Relaxed surfaces of In13Se21Bi2 (P-3)

Miller indices refer to the conventional cell with roughly a = 10.6 Å, c = 9.7 Å. A slab's termination, or an adsorbate's site, needn't be the most stable one. Unless it was free, the lattice is the bulk crystal's, which may come from another functional.

A (0001) slab (8 Bi, 52 In and 84 Se atoms), relaxed in r2SCAN+rVV10:
144
Lattice="10.5664 0 0 0 18.3016 0 0 0 33.8388" pbc="T T F"
In 10.562 0.003 6.84
Se 1.547 4.282 8.795
Se 8.226 5.633 8.778
Se 4.505 6.998 8.815
Se 0.766 8.344 8.772
Se 7.527 9.558 8.81
Se 3.802 10.894 8.81
Se 6.853 13.466 8.771
Se 2.935 14.812 8.787
Se 6.067 17.51 8.791
Se 2.223 0.423 8.861
Se 9.083 1.716 8.862
Se 9.821 16.164 8.858
Se 5.273 3.048 8.958
Se 0.001 12.203 8.967
Bi 10.559 6.104 10.149
Bi 5.283 15.246 10.145
In 3.782 4.864 10.218
In 6.746 7.417 10.171
In 3.038 8.748 10.17
In 9.741 9.996 10.213
In 6.048 11.291 10.164
In 2.317 12.585 10.219
In 4.521 0.869 10.277
In 0.753 2.174 10.279
In 7.543 3.489 10.275
In 9.054 13.947 10.276
In 1.508 16.556 10.271
In 8.305 17.868 10.27
Se 10.557 0.008 12.05
Se 6.112 5.385 12.039
Se 5.285 9.141 12.036
Se 1.618 10.306 12.04
Se 8.114 11.749 12.035
Se 6.891 1.188 12.05
Se 2.862 2.579 12.059
Se 9.719 3.783 12.099
Se 2.416 6.496 12.101
Se 8.999 7.989 12.099
Se 4.42 12.956 12.095
Se 0.799 14.539 12.053
Se 7.706 15.681 12.092
Se 3.699 17.139 12.095
In 2.296 0.485 13.847
In 4.546 6.946 13.822
In 7.55 9.619 13.822
In 3.713 10.882 13.815
In 9.843 16.073 13.846
In 9.022 1.743 13.852
In 1.558 4.433 13.876
In 8.331 5.614 13.879
In 0.666 8.28 13.864
In 6.818 13.558 13.877
In 3.058 14.737 13.87
In 5.975 17.432 13.89
Bi 5.289 3.062 14.008
Bi 10.557 12.188 13.986
Se 0.722 2.162 15.248
Se 6.783 7.457 15.24
Se 3.048 8.687 15.236
Se 5.977 11.298 15.23
Se 1.519 16.609 15.239
Se 8.355 17.838 15.245
Se 10.565 6.098 15.251
Se 5.281 15.251 15.251
Se 4.496 0.827 15.393
Se 7.617 3.477 15.391
Se 3.76 4.864 15.389
Se 9.752 9.973 15.378
Se 2.315 12.616 15.376
Se 9.032 13.994 15.38
In 0.021 0.001 16.925
In 5.262 9.15 16.913
Se 1.523 4.287 18.45
Se 8.233 5.673 18.448
Se 0.787 8.323 18.446
Se 6.818 13.459 18.459
Se 2.969 14.837 18.462
Se 6.098 17.479 18.461
Se 2.236 0.464 18.603
Se 9.066 1.694 18.599
Se 5.285 3.052 18.588
Se 4.562 6.989 18.59
Se 7.495 9.614 18.594
Se 3.764 10.843 18.6
Se 0.003 12.201 18.588
Se 9.873 16.154 18.609
Bi 10.561 6.089 19.831
In 9.875 10.021 19.949
Bi 5.293 15.265 19.853
In 4.617 0.87 19.974
In 0.737 2.204 20.017
In 7.518 3.537 19.96
In 3.725 4.718 19.963
In 6.828 7.408 19.987
In 2.988 8.666 19.992
In 6.006 11.379 19.993
In 2.225 12.715 19.969
In 9.032 13.895 19.962
In 1.571 16.57 20.024
In 8.3 17.833 20.017
Se 6.85 1.162 21.739
Se 2.867 2.655 21.738
Se 6.131 5.368 21.74
Se 1.584 10.313 21.744
Se 8.144 11.771 21.746
Se 0.863 14.496 21.744
Se 10.565 0.009 21.803
Se 9.737 3.766 21.8
Se 2.422 6.572 21.78
Se 8.959 7.963 21.788
Se 5.293 9.143 21.789
Se 4.485 12.913 21.786
Se 7.735 15.704 21.804
Se 3.665 17.147 21.799
In 1.501 4.287 23.62
In 8.306 5.662 23.564
In 4.53 6.977 23.56
In 0.762 8.282 23.562
In 7.545 9.585 23.568
In 3.776 10.896 23.567
In 6.795 13.505 23.563
In 2.966 14.867 23.62
In 6.108 17.456 23.625
In 2.245 0.403 23.669
In 9.104 1.733 23.668
Bi 5.29 3.047 23.69
Bi 0 12.206 23.694
In 9.802 16.161 23.675
Se 0.01 6.103 24.881
Se 5.282 15.249 24.872
Se 0.778 2.153 25.023
Se 3.736 4.869 25.044
Se 6.767 7.435 24.977
Se 3.061 8.727 24.978
Se 9.782 9.942 25.047
Se 6.029 11.288 24.981
Se 1.481 16.558 25.029
Se 8.322 17.895 25.029
Se 4.517 0.806 25.067
Se 7.624 3.518 25.061
Se 2.348 12.64 25.052
Se 8.996 13.986 25.067
In 5.288 9.147 26.999

A (2-1-11) slab (6 Bi, 39 In and 63 Se atoms), relaxed in r2SCAN+rVV10 with the first 36 atoms held:
108
Lattice="14.3364 0 0 2.6548 14.0885 0 0 0 28.324" pbc="T T F"
Bi 12.39 2.349 11.868
Se 15.259 13.704 11.922
Se 12.561 5.487 12.107
In 12.705 8.264 12.308
Se 12.515 10.954 12.387
Se 9.744 2.514 12.568
In 9.756 5.225 12.612
Se 9.823 8.145 12.808
In 9.89 11.065 13.004
Se 9.902 13.776 13.048
Se 7.131 5.336 13.23
In 6.941 8.025 13.308
Se 7.085 10.803 13.509
Se 4.387 2.585 13.694
Bi 7.256 13.941 13.748
Se 4.275 8.059 13.799
In 4.201 10.776 13.896
Se 4.14 13.77 14.194
In 1.73 2.58 14.278
Se 1.546 5.244 14.342
Se 15.851 10.934 14.607
In 15.72 13.63 14.593
Se 13.135 2.382 14.931
In 13.298 5.286 15.018
Se 13.082 8.061 14.973
In 13.097 10.86 15.127
In 10.242 2.345 15.237
Se 10.405 5.249 15.324
Se 13.113 13.659 15.282
Se 10.344 10.786 15.648
In 10.474 8.09 15.662
Se 7.657 2.387 15.913
In 7.474 5.051 15.977
Se 7.718 7.949 16.061
In 7.657 10.944 16.359
Se 7.583 13.661 16.456
Se 5.193 0.425 6.678
Se 8.872 8.539 7.272
Se 2.728 3.425 7.389
Se 6.024 5.247 7.484
Bi 8.71 11.136 7.498
In 5.281 2.759 7.709
Se 5.949 11.144 7.834
In 5.831 13.75 8.048
Se 3.28 8.285 8.098
In 3.499 5.767 8.283
Se 0.653 0.135 8.351
Se 14.547 5.434 8.664
In 14.798 2.768 8.787
Se 11.347 13.259 8.768
Bi 15.083 8.555 8.925
Se 14.994 11.226 8.902
Se 12.083 2.604 9.113
In 12.069 5.308 9.465
Se 11.892 8.501 9.665
In 12.569 11.202 9.703
In 9.207 8.167 9.845
Se 9.39 5.476 9.87
Se 6.446 2.468 10.11
In 6.596 5.296 10.221
Se 8.863 11.049 10.282
In 9.413 13.846 10.417
In 6.175 10.748 10.518
Se 6.589 8.108 10.621
Se 6.503 14.001 10.668
Se 3.818 5.288 10.908
In 3.949 2.636 11.131
In 3.542 13.755 11.113
Se 3.704 11.072 11.217
Se 1.189 2.588 11.389
In 1.149 5.523 11.666
Se 15.361 8.199 11.674
Se 4.765 5.01 16.448
Bi 4.551 7.75 16.535
Se 4.742 10.924 16.795
Se 2.127 2.346 16.994
In 4.813 13.731 16.967
Se 1.869 7.921 17.058
In 16.282 10.657 17.323
Se 16.435 13.644 17.367
In 13.803 2.416 17.651
Se 13.718 5.095 17.725
In 6.901 0.963 17.919
Se 13.704 10.827 17.886
Se 11.052 2.102 18.015
In 13.233 13.461 18.097
Se 10.945 7.961 18.399
Bi 11.072 5.157 18.565
In 8.33 7.939 18.697
Se 7.86 5.398 18.922
Se 10.813 13.152 18.936
In 5.249 4.917 19.042
In 5.17 10.338 19.395
Se 7.784 10.368 19.353
In 2.93 2.187 19.536
In 2.153 7.179 19.602
Se 5.309 13.568 19.65
Se 5.607 2.317 19.704
Se 4.755 7.74 19.804
In 2.558 13.565 20.011
Se 2.679 10.907 20.155
Se 14.464 2.118 20.325
Se 3.036 4.718 20.399
In 11.756 2.193 20.637
In 14.198 10.235 20.824
Se 14.296 13.681 20.809
Se 14.439 7.581 20.937
Se 11.324 4.617 21.218

A (12-31) slab (8 Bi, 52 In and 84 Se atoms), relaxed in r2SCAN+rVV10 with the first 51 atoms held:
144
Lattice="14.3364 0 0 -5.133 20.062 0 0 0 27.6643" pbc="T T F"
In 13.627 2.092 12.078
In 2.517 13.56 12.124
Bi -3.185 19.169 12.086
In 6.132 0.464 12.235
In 10.859 4.895 12.172
In 8.074 7.81 12.17
In 5.218 10.71 12.169
In -1.239 12.71 12.203
In 6.64 14.711 12.238
In -0.298 16.445 12.154
In 3.784 17.611 12.237
In 3.364 3.267 12.329
Bi 0.707 6.251 12.32
In -2.18 8.976 12.253
In 9.341 11.861 12.283
Se 6.442 6.324 13.745
Se 10.439 7.331 13.708
Se 4.739 13.107 13.747
Se 5.44 2.497 13.824
Se 9.303 3.355 13.786
Se 3.764 9.218 13.841
Se 7.684 10.062 13.768
Se 11.445 11.084 13.78
Se 0.98 12.12 13.812
Se 8.767 14.038 13.794
Se -1.758 14.928 13.839
Se 2.035 15.888 13.832
Se 5.828 16.849 13.825
Se 12.095 0.63 13.884
Se 1.519 1.652 13.897
Se 2.761 5.39 13.92
Se -0.099 8.359 13.878
Se 9.639 17.738 13.87
Se -0.668 18.669 13.917
Se 3.09 19.656 13.852
Se 13.101 4.384 13.956
Bi 8.496 5.463 15.344
In 5.839 8.447 15.335
In 11.384 2.739 15.411
In 3.071 11.251 15.43
In 0.286 14.166 15.427
In -2.57 17.065 15.426
In 9.066 19.915 15.382
In 3.985 1.004 15.495
In 1.129 3.904 15.494
In -1.656 6.819 15.492
In 4.368 15.331 15.51
In 1.553 18.216 15.54
In 5.31 19.066 15.461
In 9.913 9.623 15.586
Bi 7.256 12.607 15.578
Se 13.601 2.407 7.099
Se 11.421 6.116 7.14
Se 2.341 0.011 7.241
Se 7.797 7.975 7.264
Se 5.292 10.571 7.294
Se 4.165 16.984 7.297
Se 0.458 17.698 7.277
Se 9.332 11.889 7.397
Se 2.129 13.474 7.375
Se 0.822 6.089 7.744
In 5.161 7.88 8.096
In 12.863 4.405 8.447
In 1.942 15.89 8.416
In 5.474 2.463 8.586
Bi 4.382 12.863 8.579
In 7.517 10.179 8.738
In 0.848 1.35 8.786
In 9.671 6.881 8.766
In -1.34 18.692 8.795
Bi 3.066 19.66 8.995
In 3.086 6.134 9.144
In 8.693 13.818 9.145
In 11.191 11.229 9.153
In 5.728 16.969 9.241
In 0.014 8.025 9.27
Se -0.807 10.501 10.032
Se 8.055 16.169 10.061
Se 4.743 4.626 10.42
Se 9.759 9.417 10.428
Se 7.69 1.784 10.516
Se 11.666 3.075 10.474
Se -2.423 17.003 10.545
Se 4.081 0.68 10.556
Se 6.068 8.704 10.621
Se 3.166 11.469 10.579
Se 10.876 13.404 10.597
Se 0.501 14.447 10.577
Se 5.294 19.187 10.561
Se 8.903 19.864 10.648
Se 1.214 3.378 10.663
Se 8.652 5.615 10.735
Se 12.43 6.866 10.679
Se 7.115 12.328 10.703
Se 1.692 17.957 10.662
Se 2.195 8.035 10.817
Se 4.367 15.216 10.786
Se 2.477 13.674 16.845
Se 0.556 6.111 16.902
Se 4.34 6.844 16.945
Se -0.202 16.481 16.921
Se -2.997 19.389 16.939
Se -0.506 2.088 17.042
Se 3.141 3.026 17.041
Se 7.918 8.214 17.001
Se 6.046 0.263 17.071
Se 6.943 3.978 17.058
Se 11.247 4.793 17.084
Se 5.192 11.052 17.125
Se -1.103 12.528 17.131
Se 6.489 14.788 17.097
Se 3.561 17.333 17.113
Se 7.51 18.332 17.067
Se 11.814 8.628 17.196
Se 9.285 11.72 17.16
Se 1.678 9.892 17.47
Se 10.326 15.595 17.57
Se 9.985 1.247 17.681
In 9.201 3.752 18.396
In 3.947 8.995 18.356
In -1.72 14.733 18.359
In 12.332 0.469 18.488
In 9.706 17.968 18.498
In 6.444 6.356 18.594
In 1.691 1.61 18.89
Bi 1.14 12.418 18.905
In 5.397 13.207 18.911
In -0.45 5.13 19.026
In 7.836 10.183 19.144
Bi -0.389 19.005 19.087
In 2.028 16.103 19.151
In 10.659 7.456 19.36
In 4.107 4.062 19.617
Se 8.634 5.667 20.046
Se 5.725 8.462 20.151
Se 9.086 19.909 20.224
Se 3.421 14.141 20.276
Se -0.116 14.732 20.31
Se 3.856 1.151 20.371
Se 1.252 3.729 20.37
Se 1.804 18.365 20.416
Se 7.013 12.199 20.519
Se 9.81 9.48 20.588
Se 12.392 6.143 20.724

A (10-10) slab (4 Bi, 26 In and 42 Se atoms), relaxed in r2SCAN+rVV10 with the first 36 atoms held:
72
Lattice="10.5664 0 0 0 9.6894 0 0 0 33.2057" pbc="T T F"
Se 2.404 4.87 11.975
Bi 0 2.882 12.425
Se 0 8.049 12.425
Se 8.224 1.521 12.85
In 8.344 6.649 12.912
Se 6.096 4.82 13.168
Se 3.744 8.168 13.659
In 3.75 3.04 13.794
In 1.533 6.649 14.107
Se 1.539 1.521 14.241
Se 9.754 4.87 14.732
In 7.506 3.04 14.989
Se 7.625 8.168 15.051
Se 5.283 1.641 15.475
Bi 5.283 6.808 15.475
Se 2.879 4.82 15.925
In 0.745 3.069 16.32
Se 0.725 8.036 16.381
Se 9.072 1.653 16.825
In 9.029 6.62 16.778
Se 6.875 4.82 17.333
In 4.593 3.04 17.644
Se 4.48 8.168 17.716
Se 2.22 1.653 18.081
In 2.282 6.62 18.068
In 0 0 18.526
Se 0 4.845 18.526
In 8.284 3.069 18.983
Se 8.346 8.036 18.97
Se 6.086 1.521 19.335
In 5.973 6.649 19.408
Se 3.691 4.87 19.719
Se 1.495 8.036 20.226
In 1.538 3.069 20.273
Se 9.841 1.653 20.67
In 9.822 6.62 20.731
Se 5.824 7.934 7.192
Se 2.259 4.434 7.773
In 3.94 6.363 8.076
Se 9.866 7.382 8.118
In 9.757 3.273 8.259
Se 7.224 1.761 8.674
In 7.582 6.825 9.075
In 5.449 9.652 9.284
Se 5.64 5.028 9.576
Se 3.012 8.081 9.833
In 2.758 3.114 9.935
Se 0.685 1.541 10.115
In 0.624 6.698 10.242
Se 8.998 4.892 10.772
In 6.899 2.935 10.999
Se 6.803 8.243 11.216
Se 4.479 1.725 11.358
In 4.614 6.663 11.585
Se 7.671 4.839 21.112
Bi 5.199 2.894 21.573
Se 5.366 7.956 21.746
Se 2.937 1.364 21.904
In 3.062 6.653 22.13
Se 0.644 4.932 22.304
Se 9.107 8.077 22.976
In 9.095 3.052 23.051
In 6.99 6.523 23.152
Se 6.895 1.529 23.313
Se 3.881 4.653 23.843
Se 2.246 8.136 24.153
In 2.444 2.375 24.33
Bi 0.21 6.579 24.547
Se 0.006 2.354 25.048
In 5.77 3.204 25.058
Se 7.668 5.002 25.105
Se 4.071 1.767 26.25

A (3-1-21) slab (8 Bi, 52 In and 84 Se atoms), relaxed in r2SCAN+rVV10 with the first 56 atoms held:
144
Lattice="14.3364 0 0 -5.133 20.062 0 0 0 26.9927" pbc="T T F"
In 3.925 3.784 11.648
In -1.631 9.534 11.602
In 9.89 12.419 11.632
In 4.384 18.165 11.575
In 6.749 0.907 11.669
In 1.108 6.721 11.666
Bi 7.256 15.389 11.69
Se 3.856 0.942 11.975
Se 12.561 6.785 12.048
Se 1.17 3.74 12.069
Se 9.823 9.533 12.116
Se 7.085 12.281 12.184
Se 4.14 15.326 12.164
Se 1.453 18.123 12.257
Bi 12.39 3.676 12.542
In 9.756 6.646 12.6
In 6.941 9.532 12.63
In 4.201 12.344 12.566
In 1.384 15.282 12.584
In -1.44 18.159 12.563
In 0.925 0.9 12.657
Se 4.275 9.678 13.1
Se 12.605 1.03 13.226
Se 9.744 3.999 13.184
Se 7.131 6.898 13.176
Se 1.515 12.662 13.221
Se -1.223 15.47 13.248
Se -4.024 18.355 13.21
In -1.239 12.71 13.745
Se -1.255 9.951 14.242
Se 7.247 1.36 14.305
Se 4.387 4.329 14.263
Se 1.546 7.066 14.279
Se 10.344 12.759 14.269
Se 4.727 18.523 14.314
Se 7.583 15.743 14.389
In 1.73 4.458 14.832
Bi 4.601 1.683 14.948
In -1.038 7.262 14.927
In 10.474 10.139 14.905
In 7.657 13.077 14.924
In 4.917 15.889 14.859
In 2.102 18.774 14.889
Se 10.405 7.298 15.233
Se 7.718 10.095 15.326
Se 4.773 13.14 15.306
Se 1.485 1.619 15.421
Se 2.035 15.888 15.373
Se -0.702 18.636 15.441
Se 13.135 4.417 15.514
In 13.066 1.575 15.842
In 10.242 4.452 15.82
Bi 4.602 10.032 15.799
In 7.474 7.256 15.914
In 1.968 13.002 15.858
In -0.847 15.887 15.887
In -5.045 19.992 6.881
Se -2.813 14.083 7.225
Se 8.828 17.17 7.333
Se 6.403 20.039 7.338
Se 8.76 3.069 7.35
Se 3.176 8.433 7.525
Se 0.463 11.583 7.614
Se 5.915 5.603 7.712
Se 5.538 0.641 8.245
Bi 0.653 8.993 8.216
In 6.451 3.116 8.447
In -1.986 11.946 8.359
In 3.404 6.062 8.478
In 9.461 14.886 8.493
Se 6.815 14.428 8.604
In 6.698 17.793 8.608
Se 3.003 3.443 8.678
In 10.137 1.553 8.798
Se 0.254 5.866 8.806
Se 11.826 9.004 8.845
Se 4.065 17.183 8.832
Se 9.242 11.606 8.997
Bi 0.827 17.57 9.263
In 3.284 0.362 9.442
In 12.042 6.251 9.424
In 0.51 3.293 9.49
In 6.592 11.985 9.504
In 9.233 9.019 9.573
In 3.631 14.721 9.571
Se 0.679 0.613 9.749
Se 12.066 3.374 9.756
Se 3.91 12.145 9.76
Se 9.321 6.33 9.882
Se 6.559 9.144 9.904
Se 0.975 14.907 9.907
Se -1.804 17.753 9.865
In 6.522 6.358 10.263
Se 0.98 9.313 10.968
Se 9.369 0.729 11.134
Se 6.543 3.585 11.056
Se 3.783 6.418 11.106
Se -1.827 12.166 11.066
Se 9.937 15.079 11.125
Se 7.104 18.091 11.193
In -3.585 18.729 15.815
Se 4.724 7.309 16.126
Se 1.868 10.321 16.074
Se 7.627 4.585 16.288
Se -0.676 13.22 16.373
Se 8.063 19.024 16.424
Se 10.449 1.801 16.452
Se -3.46 16.164 16.553
In 5.325 19.059 17.215
Se -0.649 7.842 17.542
Se 4.998 2.184 17.615
Se 10.686 10.513 17.646
Se 8 13.609 17.559
Se 5.223 16.333 17.59
Se 2.045 4.779 17.683
Se 2.438 18.94 17.677
In 8.142 10.986 17.918
In -0.123 19.575 17.931
In 2.289 2.037 18.026
In -0.489 5.222 18.023
In 5.39 13.225 17.974
In 2.59 16.161 17.962
Bi 10.796 7.807 18.345
Se 8.031 7.643 18.538
In 1.175 9.809 18.541
Se 2.822 13.535 18.5
In 3.934 6.792 18.58
Se 0.021 16.113 18.652
Se -0.243 1.978 18.787
Se 5.76 10.738 18.806
In 7.452 4.97 18.881
In 10.55 2.384 19.038
In -0.889 13.518 19.041
In 8.393 19.505 19.042
Se -2.475 19.637 18.982
Se 11.619 4.843 19.192
Bi -3.168 16.543 19.3
Se 5.862 19.94 19.754
Se -3.275 13.936 19.861
Se 5.165 5.118 19.985
Se 2.655 8.412 20.023
Se 8.69 17.19 20.048
Se -0.17 11.314 20.081
Se 8.454 3.085 20.265

A (0001) slab (4 Bi, 26 In and 42 Se atoms), relaxed in r2SCAN+rVV10 with the first 36 atoms held:
72
Lattice="10.5664 0 0 -5.2832 9.1508 0 0 0 32.3179" pbc="T T F"
In 2.282 0.458 12.329
In 9.029 1.748 12.329
In 4.539 6.945 12.329
In 1.533 4.419 12.358
In -2.223 5.614 12.358
In 0.69 8.269 12.358
Bi 5.283 3.05 12.517
Se 0.725 2.145 13.745
Se -3.788 7.45 13.745
Se 3.063 8.707 13.745
Se 0 6.101 13.758
Se 4.48 0.81 13.878
Se 7.625 3.475 13.878
Se 3.744 4.866 13.878
In 0 0 15.398
Se 1.539 4.285 16.919
Se -2.342 5.676 16.919
Se 0.803 8.341 16.919
Se 5.283 3.05 17.039
Se 2.22 0.444 17.052
Se 9.072 1.701 17.052
Se 4.558 7.006 17.052
Bi 0 6.101 18.28
In 4.593 0.882 18.439
In 7.506 3.537 18.439
In 3.75 4.732 18.439
In 0.745 2.205 18.468
In -3.746 7.403 18.468
In 3.001 8.693 18.468
Se 0 0 20.243
Se 6.875 1.193 20.218
Se 2.879 2.6 20.218
Se 6.096 5.358 20.218
Se -0.812 3.793 20.268
Se 2.404 6.551 20.268
Se -1.592 7.958 20.268
Se 2.251 0.397 7.333
Se 9.097 1.751 7.333
Se 1.566 4.305 7.285
Se -2.338 5.642 7.285
Se 4.502 7.003 7.333
Se 0.772 8.355 7.285
Se 5.283 3.05 7.494
Bi 0 6.101 8.647
In 4.465 0.846 8.727
In 0.782 2.138 8.682
In 7.601 3.444 8.727
In 3.783 4.861 8.727
In -3.822 7.404 8.682
In 3.04 8.759 8.682
Se 0 0 10.552
Se 6.91 1.159 10.557
Se 2.832 2.587 10.557
Se -0.859 3.813 10.613
Se 6.107 5.405 10.557
Se 2.41 6.5 10.613
Se -1.551 7.988 10.613
In 2.268 0.433 22.042
In 9.057 1.748 22.042
In 1.508 4.366 22.039
In -2.256 5.662 22.039
In 4.524 6.97 22.042
In 0.748 8.274 22.039
Bi 5.283 3.05 22.18
Se 0 6.101 23.391
Se 4.499 0.794 23.537
Se 0.746 2.14 23.451
Se 7.629 3.499 23.537
Se 3.722 4.858 23.537
Se -3.803 7.435 23.451
Se 3.057 8.727 23.451
In 0 0 25.452

A (20-21) slab (6 Bi, 39 In and 63 Se atoms), relaxed in r2SCAN+rVV10 with the first 41 atoms held:
108
Lattice="10.5664 0 0 5.2832 21.4307 0 0 0 27.5633" pbc="T T F"
Se 2.941 8.653 11.367
Bi 5.283 10.065 11.564
In 10.566 17.523 11.713
Bi 10.566 3.551 11.862
Se 7.688 12.055 12.006
Se 12.787 19.208 12.017
Se 2.342 4.963 12.059
In 15.16 20.649 12.214
In 9.822 13.806 12.397
Se 12.061 15.302 12.545
Se 6.822 8.059 12.625
Se 1.592 0.96 12.692
In 9.034 9.624 12.87
In 3.746 2.825 12.96
Se 11.379 11.5 13.064
Se 6.086 18.553 13.095
Se 6.009 4.275 13.205
In 8.284 20.103 13.437
In 13.627 13.264 13.613
Se 5.283 0.474 13.782
Se 10.566 7.64 13.793
Se 5.283 14.737 13.771
In 12.789 9.114 13.95
In 7.565 2.274 14.126
Se 9.841 18.103 14.358
Se 9.763 3.825 14.469
Se 4.471 10.878 14.5
In 12.104 19.552 14.604
In 6.816 12.754 14.694
Se 9.028 14.319 14.938
Se 14.258 21.417 14.871
Se 3.788 7.076 15.018
In 6.028 8.571 15.167
In 0.69 1.728 15.35
Se 3.063 3.17 15.546
Se 13.508 17.415 15.505
Se 8.162 10.323 15.557
Bi 5.283 18.827 15.702
In 5.283 4.854 15.85
Bi 10.566 12.313 15.999
Se 12.908 13.724 16.196
In 10.427 8.894 7.275
Se 8.328 21.25 7.35
Bi 5.074 1.41 7.604
Se 8.132 3.062 7.707
Se 12.817 10.215 7.822
Se 11.773 6.359 7.852
In 4.362 12.047 8.002
Se 7.282 13.592 8.318
Se 12.028 20.834 8.409
In 9.998 4.66 8.524
In 8.844 0.907 8.9
Se 5.267 5.509 8.898
Se 6.016 9.786 8.904
Se 1.334 2.85 8.972
Se 11.06 16.899 9.051
In 9.197 15.094 9.174
In 8.022 11.342 9.414
In 2.846 5.033 9.455
Se 5.202 20.453 9.553
Se 10.936 13.149 9.652
Se 4.487 16.197 9.669
In 2.214 0.369 9.78
In 12.824 15.018 10.025
Se 9.738 9.475 10.179
Se 4.626 1.967 10.319
In 12.139 10.673 10.258
In 6.696 4.05 10.488
Se 8.944 5.546 10.788
Se 3.747 12.641 10.931
Se 9.025 19.707 10.902
In 5.788 14.525 11.135
In 11.269 21.181 11.053
Se 8.171 1.547 11.458
Se 8.228 15.819 11.517
Se 7.652 6.546 16.038
Se 7.662 20.864 16.074
In 10.067 7.809 16.443
In 4.564 1.199 16.54
Se 6.815 2.663 16.661
Se 12.106 9.706 16.696
Se 6.922 16.817 16.682
In 9.143 18.305 17.108
Se 11.199 20.395 17.231
In 3.73 11.744 17.42
Se 6.05 13.003 17.407
In 3.099 7.333 17.553
In 8.351 0.532 17.776
Se 5.152 9.242 17.816
Se 11.416 6.18 17.926
Se 10.637 1.897 18.009
In 7.639 11.041 18.099
In 13.039 17.287 18.127
Se 4.761 5.436 18.498
In 6.782 7.191 18.477
Se 9.663 12.729 18.611
Se 14.538 19.504 18.598
In 6.969 21.407 18.642
Se 10.602 16.846 18.663
In 5.819 17.583 18.978
Se 8.897 8.95 19.148
In 11.196 10.604 19.121
Se 3.782 1.484 19.176
Se 4.088 15.836 19.535
Se 7.728 19.206 19.737
Se 2.882 11.537 19.871
Bi 10.766 20.917 19.948
Se 7.493 1.101 20.193

A (10-11) slab (4 Bi, 26 In and 42 Se atoms), relaxed in r2SCAN+rVV10 with the first 34 atoms held:
72
Lattice="10.5664 0 0 5.2832 13.3275 0 0 0 30.0356" pbc="T T F"
In 4.593 9.86 11.758
Se 6.086 7.594 11.945
Se 9.028 2.997 12.383
Bi 10.566 0.761 12.769
In 8.284 8.961 12.752
Se 6.875 11.368 12.754
Se 9.841 6.774 13.007
Se 2.342 2.042 13.394
Se 10.566 10.567 13.639
In 9.029 13.057 13.587
In 12.104 8.076 13.69
Se 2.941 5.764 13.883
Se 6.009 1.032 14.271
Bi 5.283 7.045 14.508
Se 14.258 9.766 14.523
In 12.849 12.172 14.525
Se 6.822 4.809 14.894
Se 9.763 0.212 15.332
Se 7.688 8.8 15.546
In 5.973 11.273 15.519
In 9.034 6.221 15.612
Se 10.566 4.048 15.874
Se 8.346 12.582 16.153
Se 11.379 7.944 16.379
In 2.223 5.4 16.481
In 9.822 10.343 16.461
Se 3.788 3.131 16.864
In 5.283 0.761 16.965
Se 12.061 11.719 17.066
In 13.627 9.45 17.449
In 6.028 4.507 17.469
Se 4.471 6.906 17.551
Se 7.503 2.268 17.777
Se 5.283 10.802 18.056
Se 8.33 12.004 7.259
Bi 5.069 0.056 8.091
Se 12.006 11.216 8.188
Se 8.211 1.575 8.634
In 14.113 12.469 9.124
Se 5.178 10.475 9.154
Se 11.983 4.475 9.71
In 7.499 11.638 9.738
Se 1.396 0.894 9.804
In 10.085 2.77 9.951
In 10.406 6.783 10.103
Se 8.936 9.444 10.191
Se 5.362 3.504 10.587
In 11.247 10.658 10.807
Se 9.964 13.055 10.822
In 2.98 2.747 10.947
Se 12.785 8.528 11.1
In 6.777 1.614 11.642
Se 13.477 12.318 11.763
Se 8.132 6.237 18.222
In 9.928 3.29 18.432
In 6.739 8.634 18.553
Se 0.558 1.111 19.012
Se 9.026 10.047 19.014
In 2.76 2.319 19.121
Se 12.199 4.957 19.218
Bi 10.583 7.831 19.372
Se 4.472 0.437 19.524
Se 12.981 8.98 20.03
Se 5.42 4.41 20.186
In 3.825 6.639 20.545
In 6.739 1.787 20.576
In 7.618 5.846 20.893
Se 6.05 8.034 21.057
Se 9.2 3.706 21.24
In 11.203 5.295 21.794
Se 9.635 7.43 21.919
Se 2.864 5.776 22.826
